Relaxed surfaces of Fe5Ir (Cmmm)

Miller indices refer to the conventional cell with roughly a = 2.9 Å, b = 12.3 Å, c = 4.1 Å. A slab's termination, or an adsorbate's site, needn't be the most stable one. Unless it was free, the lattice is the bulk crystal's, which may come from another functional.

A (010) slab (10 Fe and 2 Ir atoms, net moment 30.1 μB), relaxed in r2SCAN with the first 4 atoms held:
12
Lattice="2.8993 0 0 0 4.1485 0 0 0 24.6024" pbc="T T F"
Fe 0 0 11.261
Ir 1.45 2.074 11.261
Fe 1.45 0 13.342
Fe 0 2.074 13.364
Fe 1.45 2.074 7.186
Fe 0 0 7.254
Fe 0 2.074 9.138
Fe 1.45 0 9.2
Fe 0 0 15.377
Fe 1.45 2.074 15.359
Ir 0 2.074 17.388
Fe 1.45 0 17.511

A (001) slab (15 Fe and 3 Ir atoms, net moment 45.1 μB), relaxed in r2SCAN with the first 6 atoms held:
18
Lattice="2.8993 0 0 -1.4497 6.1818 0 0 0 24.6914" pbc="T T F"
Ir 1.45 0 11.309
Fe 0 2.103 11.309
Fe 1.45 4.079 11.309
Fe 0 0 13.383
Fe 1.45 2.081 13.383
Fe 0 4.101 13.383
Ir 1.45 0 7.21
Fe 0 2.085 7.182
Fe 1.45 4.096 7.182
Fe 0 0 9.214
Fe 1.45 2.083 9.235
Fe 0 4.099 9.235
Fe 0 2.1 15.439
Fe 1.45 4.082 15.439
Ir 1.45 0 15.48
Fe 1.45 2.083 17.462
Fe 0 4.099 17.462
Fe 0 0 17.577

A (131) slab (25 Fe and 5 Ir atoms, net moment 76.1 μB), relaxed in r2SCAN:
30
Lattice="5.0613 0 0 2.4913 7.136 0 0 0 22.5975" pbc="T T F"
Fe 1.651 1.242 7.118
Ir 4.195 1.198 7.242
Fe 5.08 3.546 7.205
Fe 2.518 3.611 7.248
Fe 5.891 5.908 7.154
Fe 3.352 5.958 7.229
Fe 5.06 0.006 9.238
Fe 0.85 2.401 9.248
Fe 1.672 4.749 9.238
Fe 4.205 4.711 9.213
Ir 5.01 7.129 9.225
Fe 3.367 2.407 9.268
Fe 1.699 1.229 11.312
Fe 4.227 1.21 11.31
Fe 2.532 3.533 11.286
Fe 5.065 3.551 11.287
Ir 3.361 5.949 11.299
Fe 5.892 5.949 11.299
Fe 0.864 2.354 13.33
Fe 3.381 2.361 13.35
Fe 2.559 0.013 13.359
Fe 0.026 0.051 13.384
Ir 1.712 4.768 13.373
Fe 4.232 4.756 13.36
Fe 1.713 1.151 15.349
Fe 4.212 1.216 15.392
Ir 5.097 3.563 15.356
Fe 3.371 5.94 15.369
Fe 5.893 5.99 15.444
Fe 2.58 3.52 15.479

A (021) slab (30 Fe and 6 Ir atoms, net moment 93.2 μB), relaxed in r2SCAN:
36
Lattice="2.8993 0 0 0 14.8896 0 0 0 24.6543" pbc="T T F"
Fe 0 14.794 7.201
Fe 0 3.104 7.88
Fe 1.45 10.45 7.859
Fe 1.45 13.166 8.332
Fe 0 5.903 8.401
Ir 1.45 1.202 8.791
Ir 0 8.592 8.84
Fe 1.45 4.094 9.494
Fe 0 11.501 9.483
Fe 1.45 6.88 10.075
Fe 0 14.343 10.055
Fe 0 2.323 10.612
Fe 1.45 9.72 10.556
Fe 0 5.231 11.197
Fe 1.45 12.687 11.17
Fe 1.45 0.589 11.742
Fe 0 8.025 11.764
Ir 0 10.909 12.304
Ir 1.45 3.471 12.35
Fe 1.45 6.355 12.89
Fe 0 13.791 12.912
Fe 0 1.693 13.485
Fe 1.45 9.149 13.458
Fe 1.45 12.057 14.043
Fe 0 4.66 14.098
Fe 1.45 0.037 14.599
Fe 0 7.5 14.579
Fe 1.45 2.879 15.171
Fe 0 10.286 15.16
Ir 1.45 5.788 15.815
Ir 0 13.178 15.864
Fe 0 1.214 16.322
Fe 1.45 8.477 16.253
Fe 0 3.93 16.795
Fe 1.45 11.276 16.774
Fe 1.45 14.476 17.453
